Relaxed crystal structures

MgZrTe3 (P63/mmc), relaxed in r2SCAN+rVV10:
{"group": "P6_3/mmc", "cell": {"a": 4.397, "c": 20.254}, "sites": [["Mg", "2b", 0, 0, 0.25], ["Zr", "2a", 0, 0, 0], ["Te", "2c", "1/3", "2/3", 0.25], ["Te", "4f", "1/3", "2/3", 0.5778]]}

MgZrTe3 (R-3), relaxed in r2SCAN+rVV10:
{"group": "R-3", "cell": {"a": 7.232, "c": 19.858}, "sites": [["Mg", "6c", 0, 0, 0.3432], ["Zr", "6c", 0, 0, 0.1665], ["Te", "18f", 0.3308, 0.0106, 0.2507]]}

MgZrTe3 (Fddd), relaxed in r2SCAN+rVV10:
{"group": "Fddd", "origin": 1, "cell": {"a": 8.353, "b": 11.776, "c": 24.447}, "sites": [["Zr", "16g", 0, 0, 0.0839], ["Mg", "16g", 0, 0, 0.2453], ["Te", "16e", 0.2478, 0, 0], ["Te", "32h", -0.0049, 0.2477, 0.0849]]}

MgZrTe3 (P2/m), relaxed in r2SCAN+rVV10:
{"group": "P2/m", "cell": {"a": 6.987, "b": 4.027, "c": 20.737, "beta": 89.72}, "sites": [["Mg", "1a", 0, 0, 0], ["Mg", "1e", 0.5, 0.5, 0], ["Te", "2m", 0.3363, 0, 0.0831], ["Te", "2n", 0.8246, 0.5, 0.0883], ["Mg", "2m", 0.0056, 0, 0.1585], ["Te", "2m", 0.6668, 0, 0.2528], ["Te", "2n", 0.1742, 0.5, 0.2536], ["Zr", "2m", -0.0039, 0, 0.3397], ["Zr", "2n", 0.5083, 0.5, 0.3399], ["Te", "2m", 0.3333, 0, 0.4222], ["Te", "2n", 0.8351, 0.5, 0.4246]]}

MgZrTe3 (Pc), relaxed in r2SCAN+rVV10:
{"group": "Pc", "cell": {"a": 47.138, "b": 7.953, "c": 7.04, "beta": 93.01}, "sites": [["Mg", "2a", 0, 0.1183, 0.97], ["Mg", "2a", 0.0396, 0.6674, 0.9431], ["Mg", "2a", 0.091, 0.1655, -0.0367], ["Mg", "2a", 0.1396, 0.6661, -0.0198], ["Mg", "2a", 0.1899, 0.1661, -0.0021], ["Mg", "2a", 0.2384, 0.6653, 0.0154], ["Mg", "2a", 0.2901, 0.1671, 0.0312], ["Mg", "2a", 0.329, 0.6162, 0.0884], ["Te", "2a", -0.012, 0.1923, 0.3311], ["Te", "2a", 0.0412, 0.6715, 0.3382], ["Te", "2a", 0.0899, 0.1708, 0.3556], ["Te", "2a", 0.1403, 0.6695, 0.3726], ["Te", "2a", 0.1891, 0.1694, 0.3897], ["Te", "2a", 0.2396, 0.6711, 0.4086], ["Te", "2a", 0.2883, 0.172, 0.4254], ["Te", "2a", 0.3417, 0.6932, 0.4565], ["Te", "2a", 0.4148, 0.1237, 0.1477], ["Te", "2a", 0.4143, 0.6247, 0.1456], ["Zr", "2a", 0.452, 0.1244, 0.4908], ["Zr", "2a", 0.4518, 0.6256, 0.4911], ["Te", "2a", 0.4892, 0.1255, 0.8359], ["Te", "2a", 0.489, 0.6239, 0.8354], ["Te", "2a", 0.5572, 0.125, 0.1898], ["Te", "2a", 0.5572, 0.625, 0.1897], ["Zr", "2a", 0.5945, 0.125, 0.5343], ["Zr", "2a", 0.5945, 0.625, 0.5342], ["Te", "2a", 0.6318, 0.125, 0.8787], ["Te", "2a", 0.6318, 0.625, 0.8787], ["Te", "2a", 0.6998, 0.125, 0.2331], ["Te", "2a", 0.6998, 0.625, 0.2331], ["Zr", "2a", 0.7371, 0.125, 0.5775], ["Zr", "2a", 0.7371, 0.625, 0.5776], ["Te", "2a", 0.7744, 0.125, 0.9221], ["Te", "2a", 0.7744, 0.625, 0.9221], ["Te", "2a", 0.8425, 0.1239, 0.2759], ["Te", "2a", 0.8423, 0.6261, 0.2763], ["Zr", "2a", 0.8799, 0.1262, 0.6197], ["Zr", "2a", 0.8794, 0.6252, 0.6221], ["Te", "2a", 0.9173, 0.1258, 0.9644], ["Te", "2a", 0.9167, 0.6233, 0.9658]]}

MgZrTe3 (P21/m), relaxed in r2SCAN+rVV10:
{"group": "P2_1/m", "cell": {"a": 84.544, "b": 4.065, "c": 6.815, "beta": 89.86}, "sites": [["Zr", "2e", 0.0203, 0.25, 0.0014], ["Zr", "2e", 0.0609, 0.75, 0.0043], ["Zr", "2e", 0.1015, 0.25, 0.0072], ["Zr", "2e", 0.1422, 0.75, 0.0101], ["Zr", "2e", 0.1828, 0.25, 0.0128], ["Zr", "2e", 0.2235, 0.75, 0.0146], ["Zr", "2e", 0.2642, 0.25, 0.0143], ["Zr", "2e", 0.3049, 0.75, 0.008], ["Mg", "2e", 0.3475, 0.25, 0.0082], ["Mg", "2e", 0.3478, 0.25, 0.5061], ["Mg", "2e", 0.3912, 0.75, 0.0034], ["Mg", "2e", 0.3911, 0.75, 0.5034], ["Mg", "2e", 0.4347, 0.25, 0.0021], ["Mg", "2e", 0.4347, 0.25, 0.502], ["Mg", "2e", 0.4782, 0.75, 0.0007], ["Mg", "2e", 0.4782, 0.75, 0.5006], ["Te", "2e", 0.0474, 0.25, 0.2621], ["Te", "2e", 0.088, 0.75, 0.265], ["Te", "2e", 0.1286, 0.25, 0.2678], ["Te", "2e", 0.1693, 0.75, 0.2704], ["Te", "2e", 0.21, 0.25, 0.2724], ["Te", "2e", 0.2508, 0.75, 0.2729], ["Te", "2e", 0.2919, 0.25, 0.2672], ["Te", "2e", 0.3331, 0.75, 0.2606], ["Te", "2e", 0.3766, 0.25, 0.2535], ["Te", "2e", 0.4201, 0.75, 0.2525], ["Te", "2e", 0.4636, 0.25, 0.2511], ["Te", "2e", 0.5072, 0.75, 0.2498], ["Te", "2e", -0.0068, 0.25, 0.7407], ["Te", "2e", 0.0338, 0.75, 0.7436], ["Te", "2e", 0.0744, 0.25, 0.7466], ["Te", "2e", 0.1151, 0.75, 0.7495], ["Te", "2e", 0.1557, 0.25, 0.7524], ["Te", "2e", 0.1963, 0.75, 0.755], ["Te", "2e", 0.237, 0.25, 0.7563], ["Te", "2e", 0.2775, 0.75, 0.7553], ["Te", "2e", 0.3189, 0.25, 0.7575], ["Te", "2e", 0.3622, 0.75, 0.7537], ["Te", "2e", 0.4058, 0.25, 0.7529], ["Te", "2e", 0.4493, 0.75, 0.7516]]}

MgZrTe3 (C2/m), relaxed in r2SCAN+rVV10:
{"group": "C2/m", "cell": {"a": 21.311, "b": 4.068, "c": 6.821, "beta": 90.97}, "sites": [["Mg", "2a", 0, 0, 0], ["Mg", "2c", 0, 0, 0.5], ["Zr", "4i", 0.6695, 0, 0.0043], ["Te", "4i", 0.1149, 0, 0.2528], ["Te", "4i", 0.7803, 0, 0.2541], ["Te", "4i", 0.5571, 0, 0.7469]]}

MgZrTe3 (C2/m), relaxed in r2SCAN+rVV10:
{"group": "C2/m", "cell": {"a": 22.865, "b": 4.106, "c": 6.878, "beta": 95.6}, "sites": [["Mg", "4i", 0.555, 0, 0.3254], ["Zr", "4i", 0.6714, 0, -0.0256], ["Te", "4i", 0.1321, 0, 0.244], ["Te", "4i", 0.7792, 0, 0.2525], ["Te", "4i", 0.5645, 0, 0.7339]]}

MgZrTe3 (I41/amd), relaxed in r2SCAN+rVV10:
{"group": "I4_1/amd", "origin": 2, "cell": {"a": 8.438, "c": 35.881}, "sites": [["Mg", "8e", 0, 0.25, 0.2089], ["Mg", "8c", 0, 0, 0], ["Zr", "16h", 0, 0.9768, 0.3324], ["Te", "16h", 0, 0.9843, 0.2524], ["Te", "16h", 0, 0.0038, 0.0864], ["Te", "16h", 0, 0.0202, 0.4147]]}

MgZrTe3 (P21/m), relaxed in r2SCAN+rVV10:
{"group": "P2_1/m", "cell": {"a": 6.817, "b": 4.064, "c": 42.34, "beta": 89.96}, "sites": [["Mg", "2e", 0.0002, 0.25, 0.4565], ["Mg", "2e", 0.0005, 0.25, 0.63], ["Mg", "2e", 0.5004, 0.25, 0.4566], ["Mg", "2e", 0.5028, 0.25, 0.6307], ["Zr", "2e", 0.4951, 0.25, 0.1218], ["Zr", "2e", 0.499, 0.25, 0.2843], ["Zr", "2e", 0.5018, 0.25, 0.9594], ["Zr", "2e", 0.506, 0.25, 0.7969], ["Te", "2e", 0.236, 0.25, 0.1764], ["Te", "2e", 0.241, 0.25, 0.0136], ["Te", "2e", 0.2453, 0.25, 0.3406], ["Te", "2e", 0.2471, 0.25, 0.8513], ["Te", "2e", 0.2499, 0.25, 0.5143], ["Te", "2e", 0.2512, 0.25, 0.6878], ["Te", "2e", 0.7493, 0.25, 0.5725], ["Te", "2e", 0.7511, 0.25, 0.3987], ["Te", "2e", 0.7526, 0.25, 0.2297], ["Te", "2e", 0.7555, 0.25, 0.0676], ["Te", "2e", 0.7597, 0.25, 0.7417], ["Te", "2e", 0.7622, 0.25, 0.9051]]}
